Relaxed structures: I4/mmm ZrH2(101) on Fm-3m MgO(100)

8 cells of ZrH2(101) on 9 of MgO(100), with [1-1-1] along [01-3]; the film is strained by +0.0% and −0.8% in the plane and +0.5% along its normal. The learned potential PET-MAD placed the film on the substrate, for up to three pairs of terminations. DFT then relaxed up to 6 Å on each side of the interface, with the rest of the substrate held and the rest of the film rigid, and the same atoms of each slab alone.

The interface (64 H, 81 Mg, 81 O and 32 Zr atoms), relaxed in r2SCAN+rVV10:
258
Lattice="2.9591 5.9181 0 -11.8363 2.9591 0 0 0 43.2" pbc="T T F"
O -4.441 1.479 7.231
O -1.482 1.479 7.231
Mg -8.88 2.959 7.247
Mg -5.921 2.959 7.247
Mg -2.962 2.959 7.247
Mg -0.003 2.959 7.247
O -10.359 4.438 7.231
O -7.4 4.438 7.231
O -4.441 4.438 7.231
O -1.482 4.438 7.231
O 1.477 4.438 7.231
Mg -8.88 5.918 7.247
Mg -5.921 5.918 7.247
Mg -2.962 5.918 7.247
Mg -0.003 5.918 7.247
Mg 2.956 5.918 7.247
O -7.4 7.397 7.231
O -4.441 7.397 7.231
Mg -4.441 1.479 9.335
Mg -1.482 1.479 9.335
Mg -10.359 4.439 9.335
Mg -7.4 4.439 9.335
Mg -4.441 4.439 9.335
Mg -1.482 4.439 9.335
Mg 1.477 4.439 9.335
Mg -7.4 7.397 9.335
Mg -4.441 7.397 9.335
O -8.88 2.958 9.354
O -5.921 2.958 9.354
O -2.962 2.958 9.354
O -0.003 2.958 9.354
O -8.88 5.918 9.354
O -5.921 5.918 9.354
O -2.962 5.918 9.354
O -0.003 5.918 9.354
O 2.956 5.918 9.354
O -4.44 1.479 11.447
O -1.481 1.479 11.447
Mg -8.879 2.959 11.43
Mg -5.92 2.959 11.43
Mg -2.961 2.959 11.43
Mg -0.002 2.959 11.43
O -10.359 4.438 11.447
O -7.4 4.438 11.447
O -4.44 4.438 11.447
O -1.481 4.438 11.447
O 1.478 4.438 11.447
Mg -8.879 5.918 11.43
Mg -5.92 5.918 11.43
Mg -2.961 5.918 11.43
Mg -0.002 5.918 11.43
Mg 2.957 5.918 11.43
O -7.4 7.397 11.447
O -4.44 7.397 11.447
O 0 0 13.53
Mg -4.439 1.48 13.53
Mg -1.48 1.479 13.53
O -8.877 2.959 13.53
O -5.918 2.959 13.53
O -2.959 2.959 13.53
O 0 2.959 13.53
Mg -10.357 4.439 13.53
Mg -7.398 4.439 13.53
Mg -4.439 4.439 13.53
Mg -1.479 4.439 13.53
Mg 1.48 4.439 13.53
O -8.877 5.918 13.53
O -5.918 5.918 13.53
O -2.959 5.918 13.53
O 0 5.918 13.53
Mg -7.398 7.398 13.53
Mg -4.439 7.398 13.53
Mg 0 0 15.622
O -4.439 1.48 15.622
O -1.48 1.479 15.622
Mg -8.877 2.959 15.622
Mg -5.918 2.959 15.622
Mg -2.959 2.959 15.622
Mg 0 2.959 15.622
O -10.357 4.439 15.622
O -7.398 4.439 15.622
O -4.439 4.439 15.622
O -1.479 4.439 15.622
O 1.48 4.439 15.622
Mg -8.877 5.918 15.622
Mg -5.918 5.918 15.622
Mg -2.959 5.918 15.622
Mg 0 5.918 15.622
O -7.398 7.398 15.622
O -4.439 7.398 15.622
O 0 0 17.715
Mg -4.439 1.48 17.715
Mg -1.48 1.479 17.715
O -8.877 2.959 17.715
O -5.918 2.959 17.715
O -2.959 2.959 17.715
O 0 2.959 17.715
Mg -10.357 4.439 17.715
Mg -7.398 4.439 17.715
Mg -4.439 4.439 17.715
Mg -1.479 4.439 17.715
Mg 1.48 4.439 17.715
O -8.877 5.918 17.715
O -5.918 5.918 17.715
O -2.959 5.918 17.715
O 0 5.918 17.715
Mg -7.398 7.398 17.715
Mg -4.439 7.398 17.715
O -4.434 1.478 19.818
O -1.477 1.479 19.819
Mg -8.874 2.956 19.816
Mg -5.917 2.959 19.818
Mg -2.961 2.963 19.817
Mg -0.002 2.965 19.815
O -10.356 4.441 19.821
O -7.399 4.443 19.821
O -4.442 4.444 19.819
O -1.483 4.442 19.813
O 1.478 4.44 19.808
Mg -8.877 5.923 19.814
Mg -5.917 5.923 19.816
Mg -2.959 5.92 19.817
Mg 0 5.917 19.814
O -7.396 7.397 19.808
O -4.434 7.397 19.813
Mg -8.875 8.874 19.813
Mg -4.423 1.481 21.922
Mg -1.469 1.481 21.913
O -8.873 2.936 21.909
O -5.916 2.951 21.909
O -2.958 2.972 21.91
O -0.002 2.986 21.916
Mg -10.355 4.443 21.913
Mg -7.406 4.447 21.918
Mg -4.453 4.447 21.925
Mg -1.492 4.442 21.92
Mg 1.476 4.438 21.909
O -8.88 5.949 21.923
O -5.919 5.943 21.93
O -2.958 5.924 21.931
O 0.002 5.9 21.92
Mg -7.392 7.398 21.912
Mg -4.426 7.399 21.921
O -8.873 8.849 21.91
O -1.432 1.464 23.95
O -10.359 4.428 23.936
O -4.354 1.477 24.018
Mg -11.816 2.977 24.004
Mg -8.857 2.98 24.002
Mg -5.903 2.975 24.003
Mg -2.962 2.963 24.012
Mg -0.019 2.955 24.03
O -7.445 4.441 23.953
O -4.514 4.447 24.006
Mg -8.901 5.913 24.048
Mg -2.959 5.925 24.04
Mg 0.015 5.929 24.015
O -1.55 4.441 24.089
O 1.452 4.445 24.14
Mg -5.937 5.919 24.055
O -7.367 7.416 24.142
O -4.36 7.414 24.105
H -5.311 2.59 26.03
H -8.609 2.652 26.024
H -3.611 5.523 26.039
H -0.318 5.582 26.014
H -8.902 8.579 26.024
H -1.932 2.507 26.097
H -6.957 5.472 26.113
H -10.349 5.442 26.158
Zr 1.334 4.45 26.64
Zr -7.246 7.419 26.643
Zr -1.94 4.462 26.679
Zr -3.977 7.436 26.667
Zr -3.608 1.547 26.771
Zr -5.247 4.495 26.794
Zr -0.198 1.575 26.892
Zr -8.607 4.53 26.897
H -1.885 0.515 27.421
H -10.336 3.478 27.442
H -6.962 3.463 27.448
H -2.279 6.421 27.419
H -3.623 3.476 27.464
H -0.317 3.506 27.487
H -5.577 6.435 27.451
H -8.861 6.462 27.483
H -3.659 1.453 28.811
H -5.48 4.41 28.824
H -2.151 4.417 28.783
H 1.17 4.429 28.784
H -7.348 7.387 28.785
H -4.03 7.373 28.779
H -0.321 1.46 28.878
H -8.819 4.417 28.882
Zr -3.816 3.402 29.544
Zr -2.363 6.348 29.518
Zr 0.971 6.349 29.544
Zr -5.686 6.356 29.526
Zr -10.48 3.388 29.564
Zr -7.145 3.386 29.555
Zr -0.488 3.419 29.554
Zr -9.002 6.373 29.552
H -8.828 2.367 30.231
H -5.495 2.363 30.228
H -2.17 2.373 30.236
H 1.156 2.377 30.246
H -7.356 5.33 30.243
H -4.034 5.335 30.228
H -0.708 5.347 30.225
H 2.628 5.343 30.232
H -10.74 3.256 31.609
H -7.411 3.256 31.609
H -4.082 3.256 31.609
H -0.753 3.256 31.609
H -9.261 6.215 31.609
H -5.932 6.215 31.609
H -2.603 6.215 31.609
H 0.726 6.215 31.609
Zr -5.746 2.237 32.3
Zr -2.417 2.237 32.3
Zr 0.912 2.237 32.3
Zr -7.596 5.196 32.3
Zr -4.267 5.196 32.3
Zr -0.938 5.196 32.3
Zr 2.391 5.196 32.3
Zr -6.116 8.155 32.3
H -4.089 1.211 33.067
H -0.76 1.211 33.067
H -9.267 4.17 33.067
H -5.939 4.17 33.067
H -2.61 4.17 33.067
H 0.719 4.17 33.067
H -7.788 7.129 33.067
H -4.459 7.129 33.067
H -5.955 2.103 34.429
H -2.626 2.103 34.429
H 0.704 2.103 34.429
H -7.804 5.062 34.429
H -4.475 5.062 34.429
H -1.146 5.062 34.429
H 2.183 5.062 34.429
H -6.324 8.021 34.429
Zr -4.299 1.077 35.103
Zr -0.97 1.077 35.103
Zr -9.477 4.037 35.103
Zr -6.148 4.037 35.103
Zr -2.819 4.037 35.103
Zr 0.51 4.037 35.103
Zr -7.998 6.996 35.103
Zr -4.669 6.996 35.103
H -11.11 3.039 35.97
H -7.781 3.039 35.97
H -4.452 3.039 35.97
H -1.123 3.039 35.97
H -9.63 5.998 35.97
H -6.301 5.998 35.97
H -2.973 5.998 35.97
H 0.357 5.998 35.97

The strained slab of I4/mmm ZrH2(101) alone (64 H and 32 Zr atoms), relaxed in r2SCAN+rVV10:
96
Lattice="2.9591 5.9181 0 -11.8363 2.9591 0 0 0 24" pbc="T T F"
H -8.308 2.688 6.991
H -4.979 2.688 6.992
H -1.65 2.688 6.992
H -10.158 5.646 6.991
H -6.829 5.647 6.991
H -3.5 5.647 6.992
H -0.171 5.647 6.992
H -8.678 8.606 6.991
Zr -6.609 1.689 7.858
Zr -3.28 1.689 7.858
Zr 0.048 1.689 7.857
Zr -8.459 4.648 7.857
Zr -5.13 4.649 7.858
Zr -1.801 4.648 7.858
Zr 1.528 4.648 7.857
Zr -6.98 7.607 7.857
H -1.628 0.662 8.499
H -10.135 3.622 8.499
H -6.806 3.622 8.499
H -3.477 3.622 8.499
H -0.148 3.621 8.499
H -8.656 6.581 8.499
H -5.327 6.581 8.499
H -1.998 6.581 8.499
H -3.502 1.56 9.869
H -0.173 1.56 9.869
H -8.68 4.519 9.869
H -5.351 4.519 9.869
H -2.022 4.519 9.869
H 1.307 4.519 9.869
H -7.2 7.478 9.869
H -3.872 7.478 9.869
Zr -1.859 0.528 10.617
Zr -10.366 3.487 10.617
Zr -7.037 3.487 10.617
Zr -3.709 3.487 10.617
Zr -0.38 3.487 10.617
Zr -8.887 6.446 10.617
Zr -5.558 6.446 10.617
Zr -2.229 6.446 10.617
H -8.714 2.464 11.311
H -5.386 2.464 11.312
H -2.057 2.464 11.311
H -10.564 5.423 11.311
H -7.235 5.423 11.311
H -3.906 5.423 11.311
H -0.577 5.423 11.311
H -9.084 8.382 11.311
H -10.621 3.345 12.677
H -7.292 3.345 12.677
H -3.963 3.345 12.677
H -0.634 3.345 12.677
H -9.141 6.304 12.677
H -5.812 6.304 12.677
H -2.483 6.304 12.677
H 0.846 6.304 12.677
Zr -8.956 2.326 13.368
Zr -5.627 2.326 13.368
Zr -2.298 2.326 13.368
Zr 1.031 2.326 13.368
Zr -7.476 5.285 13.368
Zr -4.147 5.285 13.368
Zr -0.818 5.285 13.368
Zr 2.511 5.285 13.368
H -3.97 1.299 14.135
H -0.641 1.299 14.135
H -9.148 4.258 14.135
H -5.819 4.258 14.135
H -2.49 4.258 14.135
H 0.839 4.258 14.135
H -7.668 7.217 14.135
H -4.339 7.217 14.135
H -5.835 2.192 15.498
H -2.506 2.192 15.498
H 0.823 2.192 15.498
H -7.684 5.151 15.498
H -4.355 5.151 15.498
H -1.026 5.151 15.498
H 2.303 5.151 15.498
H -6.205 8.11 15.498
Zr -4.179 1.166 16.171
Zr -0.85 1.166 16.171
Zr -9.358 4.125 16.171
Zr -6.029 4.125 16.171
Zr -2.7 4.125 16.171
Zr 0.629 4.125 16.171
Zr -7.878 7.084 16.171
Zr -4.549 7.084 16.171
H -10.99 3.127 17.038
H -7.662 3.127 17.038
H -4.333 3.127 17.038
H -1.004 3.127 17.038
H -9.511 6.086 17.038
H -6.182 6.086 17.038
H -2.853 6.086 17.038
H 0.476 6.086 17.038
